Relaxed structures from a DFT study of the Pd adatom on Pd-terminated Fe2P-type Pd2Si(11-20)

They can include metastable forms and reference structures, such as a clean host or a free molecule. Learned potentials proposed many of the starting structures, and made any amorphous part.

The clean face (17 Pd and 9 Si atoms), relaxed in r2SCAN with the first 11 atoms held:
26
Lattice="3.5012 0 0 0 11.2088 0 0 0 24" pbc="T T F"
Pd 0 1.483 6.5
Pd 0 9.725 6.5
Si 1.751 0 7.356
Si 0 3.736 7.356
Si 0 7.472 7.356
Pd 1.751 5.604 8.045
Pd 1.751 2.206 8.63
Pd 1.751 9.003 8.63
Pd 0 0 9.069
Pd 0 4.121 9.736
Pd 0 7.088 9.736
Si 0 1.867 10.608
Si 1.751 5.604 10.595
Si 0 9.342 10.608
Pd 1.751 0 11.26
Pd 1.751 3.359 11.825
Pd 1.751 7.85 11.825
Pd 0 5.604 12.288
Pd 0 1.427 12.976
Pd 0 9.782 12.976
Si 1.751 0 13.9
Si 0 3.812 13.933
Si 0 7.397 13.933
Pd 1.751 5.604 14.49
Pd 1.751 2.492 14.781
Pd 1.751 8.717 14.781

A slab (51 Pd and 27 Si atoms), relaxed in r2SCAN with the first 33 atoms held:
78
Lattice="10.5036 0 0 0 11.2088 0 0 0 24" pbc="T T F"
Pd 0 1.483 6.5
Pd 3.501 1.483 6.5
Pd 7.002 1.483 6.5
Pd 0 9.725 6.5
Pd 3.501 9.725 6.5
Pd 7.002 9.725 6.5
Si 1.751 0 7.356
Si 5.252 0 7.356
Si 8.753 0 7.356
Si 0 3.736 7.356
Si 3.501 3.736 7.356
Si 7.002 3.736 7.356
Si 0 7.472 7.356
Si 3.501 7.472 7.356
Si 7.002 7.472 7.356
Pd 1.751 5.604 8.045
Pd 5.252 5.604 8.045
Pd 8.753 5.604 8.045
Pd 1.751 2.206 8.63
Pd 5.252 2.206 8.63
Pd 8.753 2.206 8.63
Pd 1.751 9.003 8.63
Pd 5.252 9.003 8.63
Pd 8.753 9.003 8.63
Pd 0 0 9.069
Pd 3.501 0 9.069
Pd 7.002 0 9.069
Pd 0 4.121 9.736
Pd 3.501 4.121 9.736
Pd 7.002 4.121 9.736
Pd 0 7.088 9.736
Pd 3.501 7.088 9.736
Pd 7.002 7.088 9.736
Si 0 1.866 10.608
Si 3.501 1.866 10.608
Si 7.002 1.866 10.608
Si 1.751 5.604 10.594
Si 5.252 5.604 10.594
Si 8.753 5.604 10.594
Si 0 9.343 10.608
Si 3.501 9.343 10.608
Si 7.002 9.343 10.608
Pd 1.751 0 11.262
Pd 5.252 0 11.262
Pd 8.753 0 11.262
Pd 1.751 3.359 11.825
Pd 5.252 3.359 11.825
Pd 8.753 3.359 11.825
Pd 1.751 7.85 11.825
Pd 5.252 7.85 11.825
Pd 8.753 7.85 11.825
Pd 0 5.604 12.285
Pd 3.501 5.604 12.285
Pd 7.002 5.604 12.285
Pd 0 1.428 12.975
Pd 3.501 1.428 12.975
Pd 7.002 1.428 12.975
Pd 0 9.781 12.975
Pd 3.501 9.781 12.975
Pd 7.002 9.781 12.975
Si 1.751 0 13.896
Si 5.252 0 13.896
Si 8.753 0 13.896
Si 0 3.812 13.927
Si 3.501 3.812 13.927
Si 7.002 3.812 13.927
Si 0 7.397 13.927
Si 3.501 7.397 13.927
Si 7.002 7.397 13.927
Pd 1.751 5.604 14.484
Pd 5.252 5.604 14.484
Pd 8.753 5.604 14.484
Pd 1.751 2.493 14.781
Pd 5.252 2.493 14.781
Pd 8.753 2.493 14.781
Pd 1.751 8.716 14.781
Pd 5.252 8.716 14.781
Pd 8.753 8.716 14.781

A slab (52 Pd and 27 Si atoms), relaxed in r2SCAN with the first 33 atoms held:
79
Lattice="10.5036 0 0 0 11.2088 0 0 0 24" pbc="T T F"
Pd 0 1.483 6.5
Pd 3.501 1.483 6.5
Pd 7.002 1.483 6.5
Pd 0 9.725 6.5
Pd 3.501 9.725 6.5
Pd 7.002 9.725 6.5
Si 1.751 0 7.356
Si 5.252 0 7.356
Si 8.753 0 7.356
Si 0 3.736 7.356
Si 3.501 3.736 7.356
Si 7.002 3.736 7.356
Si 0 7.472 7.356
Si 3.501 7.472 7.356
Si 7.002 7.472 7.356
Pd 1.751 5.604 8.045
Pd 5.252 5.604 8.045
Pd 8.753 5.604 8.045
Pd 1.751 2.206 8.63
Pd 5.252 2.206 8.63
Pd 8.753 2.206 8.63
Pd 1.751 9.003 8.63
Pd 5.252 9.003 8.63
Pd 8.753 9.003 8.63
Pd 0 0 9.069
Pd 3.501 0 9.069
Pd 7.002 0 9.069
Pd 0 4.121 9.736
Pd 3.501 4.121 9.736
Pd 7.002 4.121 9.736
Pd 0 7.088 9.736
Pd 3.501 7.088 9.736
Pd 7.002 7.088 9.736
Si 0.001 1.876 10.569
Si 3.493 1.864 10.62
Si 7.01 1.864 10.62
Si 1.765 5.604 10.598
Si 5.252 5.604 10.594
Si 8.739 5.604 10.598
Si 0 9.332 10.569
Si 3.496 9.344 10.619
Si 7.009 9.344 10.62
Pd 5.252 0.002 11.28
Pd 1.779 11.206 11.258
Pd 8.725 11.207 11.258
Pd 5.252 3.32 11.796
Pd 1.782 3.389 11.847
Pd 8.722 3.389 11.846
Pd 1.783 7.819 11.846
Pd 8.721 7.818 11.847
Pd 5.252 7.884 11.799
Pd 0 5.604 12.265
Pd 3.531 5.603 12.304
Pd 6.973 5.602 12.304
Pd 0.001 1.458 12.878
Pd 0 9.747 12.879
Pd 3.487 1.433 13.007
Pd 7.017 1.433 13.007
Pd 3.49 9.773 13.007
Pd 7.015 9.774 13.007
Si 5.252 0 13.896
Si 0.001 3.813 13.891
Si 0 7.394 13.893
Si 1.761 11.206 13.883
Si 8.743 11.207 13.883
Si 3.453 3.808 13.952
Si 7.051 3.807 13.952
Si 3.455 7.398 13.953
Si 7.051 7.398 13.952
Pd 1.732 5.603 14.485
Pd 5.252 5.603 14.502
Pd 8.772 5.602 14.485
Pd 1.676 2.466 14.817
Pd 5.252 2.537 14.767
Pd 8.829 2.466 14.816
Pd 1.677 8.74 14.817
Pd 5.253 8.669 14.769
Pd 8.827 8.74 14.817
Pd 0 11.207 15.385

A slab (52 Pd and 27 Si atoms), relaxed in r2SCAN with the first 33 atoms held:
79
Lattice="10.5036 0 0 0 11.2088 0 0 0 24" pbc="T T F"
Pd 0 1.483 6.5
Pd 3.501 1.483 6.5
Pd 7.002 1.483 6.5
Pd 0 9.725 6.5
Pd 3.501 9.725 6.5
Pd 7.002 9.725 6.5
Si 1.751 0 7.356
Si 5.252 0 7.356
Si 8.753 0 7.356
Si 0 3.736 7.356
Si 3.501 3.736 7.356
Si 7.002 3.736 7.356
Si 0 7.472 7.356
Si 3.501 7.472 7.356
Si 7.002 7.472 7.356
Pd 1.751 5.604 8.045
Pd 5.252 5.604 8.045
Pd 8.753 5.604 8.045
Pd 1.751 2.206 8.63
Pd 5.252 2.206 8.63
Pd 8.753 2.206 8.63
Pd 1.751 9.003 8.63
Pd 5.252 9.003 8.63
Pd 8.753 9.003 8.63
Pd 0 0 9.069
Pd 3.501 0 9.069
Pd 7.002 0 9.069
Pd 0 4.121 9.736
Pd 3.501 4.121 9.736
Pd 7.002 4.121 9.736
Pd 0 7.088 9.736
Pd 3.501 7.088 9.736
Pd 7.002 7.088 9.736
Si 0.007 1.865 10.619
Si 3.501 1.876 10.569
Si 6.996 1.865 10.619
Si 1.736 5.605 10.599
Si 5.266 5.605 10.598
Si 8.753 5.604 10.594
Si 0.006 9.344 10.619
Si 3.501 9.333 10.569
Si 6.996 9.345 10.619
Pd 1.722 0 11.258
Pd 5.28 0 11.258
Pd 8.753 0.002 11.28
Pd 8.753 3.322 11.798
Pd 1.72 3.39 11.846
Pd 5.282 3.389 11.846
Pd 1.718 7.819 11.847
Pd 5.284 7.819 11.847
Pd 8.753 7.886 11.799
Pd 3.501 5.605 12.265
Pd 7.032 5.604 12.304
Pd 10.474 5.604 12.304
Pd 3.501 1.46 12.879
Pd 3.501 9.749 12.878
Pd 0.014 1.435 13.007
Pd 6.989 1.435 13.007
Pd 0.012 9.775 13.006
Pd 6.99 9.776 13.006
Si 1.74 0 13.883
Si 5.263 0 13.883
Si 8.753 0.002 13.896
Si 3.501 3.814 13.892
Si 3.501 7.395 13.893
Si 0.047 3.809 13.953
Si 6.956 3.809 13.953
Si 0.047 7.4 13.952
Si 6.955 7.4 13.951
Pd 1.769 5.605 14.485
Pd 5.234 5.605 14.485
Pd 8.752 5.604 14.503
Pd 1.825 2.468 14.817
Pd 5.178 2.468 14.817
Pd 8.753 2.536 14.769
Pd 1.824 8.742 14.816
Pd 5.178 8.742 14.816
Pd 8.753 8.672 14.768
Pd 3.501 0 15.385

A slab (52 Pd and 27 Si atoms), relaxed in r2SCAN with the first 33 atoms held:
79
Lattice="10.5036 0 0 0 11.2088 0 0 0 24" pbc="T T F"
Pd 0 1.483 6.5
Pd 3.501 1.483 6.5
Pd 7.002 1.483 6.5
Pd 0 9.725 6.5
Pd 3.501 9.725 6.5
Pd 7.002 9.725 6.5
Si 1.751 0 7.356
Si 5.252 0 7.356
Si 8.753 0 7.356
Si 0 3.736 7.356
Si 3.501 3.736 7.356
Si 7.002 3.736 7.356
Si 0 7.472 7.356
Si 3.501 7.472 7.356
Si 7.002 7.472 7.356
Pd 1.751 5.604 8.045
Pd 5.252 5.604 8.045
Pd 8.753 5.604 8.045
Pd 1.751 2.206 8.63
Pd 5.252 2.206 8.63
Pd 8.753 2.206 8.63
Pd 1.751 9.003 8.63
Pd 5.252 9.003 8.63
Pd 8.753 9.003 8.63
Pd 0 0 9.069
Pd 3.501 0 9.069
Pd 7.002 0 9.069
Pd 0 4.121 9.736
Pd 3.501 4.121 9.736
Pd 7.002 4.121 9.736
Pd 0 7.088 9.736
Pd 3.501 7.088 9.736
Pd 7.002 7.088 9.736
Si 8.753 5.628 10.53
Si 0.034 1.861 10.563
Si 3.501 1.879 10.551
Si 6.968 1.861 10.563
Si 1.772 5.631 10.637
Si 5.23 5.631 10.637
Si 0.049 9.336 10.643
Si 6.954 9.336 10.643
Si 3.501 9.327 10.659
Pd 8.753 10.925 11.293
Pd 1.741 11.123 11.26
Pd 5.261 11.122 11.26
Pd 8.753 3.316 11.756
Pd 1.738 7.902 11.783
Pd 5.264 7.904 11.781
Pd 8.753 7.954 11.786
Pd 1.736 3.427 11.876
Pd 5.267 3.427 11.876
Pd 7.073 5.62 12.236
Pd 10.433 5.62 12.236
Pd 3.501 5.667 12.441
Pd 7.058 1.378 12.886
Pd 10.448 1.379 12.886
Pd 3.502 1.47 12.888
Pd 3.501 9.859 13.047
Pd 0.11 9.744 13.136
Pd 6.893 9.744 13.136
Si 3.501 3.723 13.808
Si 7.185 3.68 13.84
Si 10.321 3.681 13.84
Si 1.767 0.074 13.864
Si 5.235 0.073 13.864
Si 7.012 7.369 13.919
Si 10.495 7.369 13.918
Si 8.753 11.085 13.917
Pd 8.753 5.542 14.499
Pd 1.318 5.45 14.583
Pd 5.685 5.45 14.583
Pd 2.022 8.251 14.65
Pd 4.98 8.251 14.648
Pd 1.676 2.445 14.735
Pd 5.327 2.445 14.735
Pd 8.754 8.644 14.811
Pd 8.753 2.225 14.862
Si 3.501 6.455 14.919
Pd 3.501 4.348 16.01

A slab (52 Pd and 27 Si atoms), relaxed in r2SCAN with the first 33 atoms held:
79
Lattice="10.5036 0 0 0 11.2088 0 0 0 24" pbc="T T F"
Pd 0 1.483 6.5
Pd 3.501 1.483 6.5
Pd 7.002 1.483 6.5
Pd 0 9.725 6.5
Pd 3.501 9.725 6.5
Pd 7.002 9.725 6.5
Si 1.751 0 7.356
Si 5.252 0 7.356
Si 8.753 0 7.356
Si 0 3.736 7.356
Si 3.501 3.736 7.356
Si 7.002 3.736 7.356
Si 0 7.472 7.356
Si 3.501 7.472 7.356
Si 7.002 7.472 7.356
Pd 1.751 5.604 8.045
Pd 5.252 5.604 8.045
Pd 8.753 5.604 8.045
Pd 1.751 2.206 8.63
Pd 5.252 2.206 8.63
Pd 8.753 2.206 8.63
Pd 1.751 9.003 8.63
Pd 5.252 9.003 8.63
Pd 8.753 9.003 8.63
Pd 0 0 9.069
Pd 3.501 0 9.069
Pd 7.002 0 9.069
Pd 0 4.121 9.736
Pd 3.501 4.121 9.736
Pd 7.002 4.121 9.736
Pd 0 7.088 9.736
Pd 3.501 7.088 9.736
Pd 7.002 7.088 9.736
Si 5.252 5.628 10.53
Si 0 1.88 10.551
Si 3.467 1.861 10.563
Si 7.037 1.861 10.563
Si 1.729 5.631 10.637
Si 8.774 5.631 10.637
Si 3.452 9.336 10.643
Si 7.051 9.336 10.643
Si 0 9.327 10.659
Pd 5.252 10.923 11.293
Pd 1.76 11.122 11.26
Pd 8.743 11.122 11.26
Pd 5.252 3.317 11.756
Pd 1.762 7.903 11.781
Pd 8.741 7.904 11.781
Pd 5.252 7.954 11.786
Pd 1.766 3.427 11.876
Pd 8.737 3.427 11.876
Pd 3.572 5.62 12.236
Pd 6.932 5.62 12.236
Pd 0 5.667 12.441
Pd 3.558 1.377 12.885
Pd 6.945 1.377 12.885
Pd 0 1.47 12.887
Pd 0 9.859 13.049
Pd 3.39 9.743 13.137
Pd 7.113 9.743 13.137
Si 0 3.723 13.808
Si 3.687 3.68 13.841
Si 6.817 3.68 13.841
Si 1.734 0.075 13.863
Si 8.77 0.074 13.863
Si 3.51 7.367 13.92
Si 6.993 7.367 13.921
Si 5.252 11.083 13.918
Pd 5.252 5.543 14.5
Pd 2.184 5.448 14.584
Pd 8.319 5.449 14.584
Pd 1.478 8.247 14.648
Pd 9.026 8.247 14.648
Pd 1.827 2.445 14.734
Pd 8.677 2.445 14.734
Pd 5.252 8.644 14.812
Pd 5.252 2.222 14.864
Si 0 6.45 14.919
Pd 0 4.344 16.01

A slab (52 Pd and 27 Si atoms), relaxed in r2SCAN with the first 33 atoms held:
79
Lattice="10.5036 0 0 0 11.2088 0 0 0 24" pbc="T T F"
Pd 0 1.483 6.5
Pd 3.501 1.483 6.5
Pd 7.002 1.483 6.5
Pd 0 9.725 6.5
Pd 3.501 9.725 6.5
Pd 7.002 9.725 6.5
Si 1.751 0 7.356
Si 5.252 0 7.356
Si 8.753 0 7.356
Si 0 3.736 7.356
Si 3.501 3.736 7.356
Si 7.002 3.736 7.356
Si 0 7.472 7.356
Si 3.501 7.472 7.356
Si 7.002 7.472 7.356
Pd 1.751 5.604 8.045
Pd 5.252 5.604 8.045
Pd 8.753 5.604 8.045
Pd 1.751 2.206 8.63
Pd 5.252 2.206 8.63
Pd 8.753 2.206 8.63
Pd 1.751 9.003 8.63
Pd 5.252 9.003 8.63
Pd 8.753 9.003 8.63
Pd 0 0 9.069
Pd 3.501 0 9.069
Pd 7.002 0 9.069
Pd 0 4.121 9.736
Pd 3.501 4.121 9.736
Pd 7.002 4.121 9.736
Pd 0 7.088 9.736
Pd 3.501 7.088 9.736
Pd 7.002 7.088 9.736
Si 0 1.877 10.593
Si 3.578 1.855 10.637
Si 6.926 1.855 10.637
Si 1.769 5.595 10.572
Si 5.252 5.636 10.626
Si 8.735 5.595 10.573
Si 0 9.36 10.56
Si 3.458 9.352 10.594
Si 7.046 9.352 10.595
Pd 1.783 0.172 11.266
Pd 8.721 0.172 11.267
Pd 5.252 11.117 11.277
Pd 1.833 3.327 11.808
Pd 8.671 3.327 11.808
Pd 1.72 7.857 11.803
Pd 5.252 7.935 11.756
Pd 8.784 7.857 11.804
Pd 5.252 3.433 11.856
Pd 0 5.561 12.19
Pd 3.475 5.663 12.323
Pd 7.029 5.664 12.324
Pd 0.001 9.86 12.871
Pd 0 1.505 12.981
Pd 3.404 9.78 12.973
Pd 7.101 9.78 12.973
Pd 3.617 1.406 13.062
Pd 6.887 1.406 13.062
Si 3.392 3.765 13.828
Si 7.111 3.764 13.828
Si 0.002 7.532 13.832
Si 1.735 0.089 13.921
Si 8.77 0.089 13.921
Si 3.266 7.518 13.922
Si 7.239 7.518 13.922
Si 5.252 11.013 13.874
Si 0.001 3.808 13.958
Pd 1.396 5.707 14.538
Pd 9.112 5.709 14.539
Pd 5.252 8.6 14.668
Pd 1.735 2.46 14.834
Pd 8.77 2.461 14.834
Pd 5.252 2.8 14.837
Pd 1.615 8.923 14.871
Pd 8.89 8.922 14.871
Pd 3.984 5.634 15.088
Pd 6.525 5.633 15.089
